Relaxed structures: CsFeI3

In CsFeI3, the spins of the Fe atoms were started parallel, alternating in sign from one plane of Fe to the next, or absent. The atoms, the lattice and the sizes of the moments relaxed in each state.

CsFeI3 (P63/mmc), spins ferromagnetic, unstable to distortion according to a learned potential, relaxed in PBEsol:
{"group": "P6_3/mmc", "cell": {"a": 8.02, "c": 6.539}, "sites": [["Cs", "2c", "1/3", "2/3", 0.25], ["Fe", "2a", 0, 0, 0], ["I", "6h", 0.1621, 0.3242, 0.75]]}

CsFeI3 (P63/mmc), spins ferromagnetic, unstable to distortion according to a learned potential, relaxed in r2SCAN:
{"group": "P6_3/mmc", "cell": {"a": 8.244, "c": 6.803}, "sites": [["Cs", "2c", "1/3", "2/3", 0.25], ["Fe", "2a", 0, 0, 0], ["I", "6h", 0.1605, 0.321, 0.75]]}

CsFeI3 (P63/mmc), spins alternating (0001) planes, relaxed in HSE06:
{"group": "P6_3/mmc", "cell": {"a": 8.3, "c": 6.903}, "sites": [["Cs", "2c", "1/3", "2/3", 0.25], ["Fe", "2a", 0, 0, 0], ["I", "6h", 0.1587, 0.3175, 0.75]]}

CsFeI3 (P63/mmc), spins alternating (0001) planes, relaxed in PBEsol:
{"group": "P6_3/mmc", "cell": {"a": 7.969, "c": 6.609}, "sites": [["Cs", "2c", "1/3", "2/3", 0.25], ["Fe", "2a", 0, 0, 0], ["I", "6h", 0.1618, 0.3236, 0.75]]}

CsFeI3 (P63/mmc), spins alternating (0001) planes, relaxed in r2SCAN:
{"group": "P6_3/mmc", "cell": {"a": 8.232, "c": 6.8}, "sites": [["Cs", "2d", "1/3", "2/3", 0.75], ["Fe", "2a", 0, 0, 0], ["I", "6h", 0.1604, 0.3207, 0.25]]}

CsFeI3 (P63/mmc), no spin, relaxed in HSE06:
{"group": "P6_3/mmc", "cell": {"a": 8.123, "c": 6.706}, "sites": [["Cs", "2c", "1/3", "2/3", 0.25], ["Fe", "2a", 0, 0, 0], ["I", "6h", 0.15, 0.3, 0.75]]}

CsFeI3 (P63/mmc), no spin, relaxed in PBEsol:
{"group": "P6_3/mmc", "cell": {"a": 7.805, "c": 6.484}, "sites": [["Cs", "2c", "1/3", "2/3", 0.25], ["Fe", "2a", 0, 0, 0], ["I", "6h", 0.1512, 0.3023, 0.75]]}

CsFeI3 (P63/mmc), no spin, relaxed in r2SCAN:
{"group": "P6_3/mmc", "cell": {"a": 8.042, "c": 6.651}, "sites": [["Cs", "2c", "1/3", "2/3", 0.25], ["Fe", "2a", 0, 0, 0], ["I", "6h", 0.1514, 0.3028, 0.75]]}
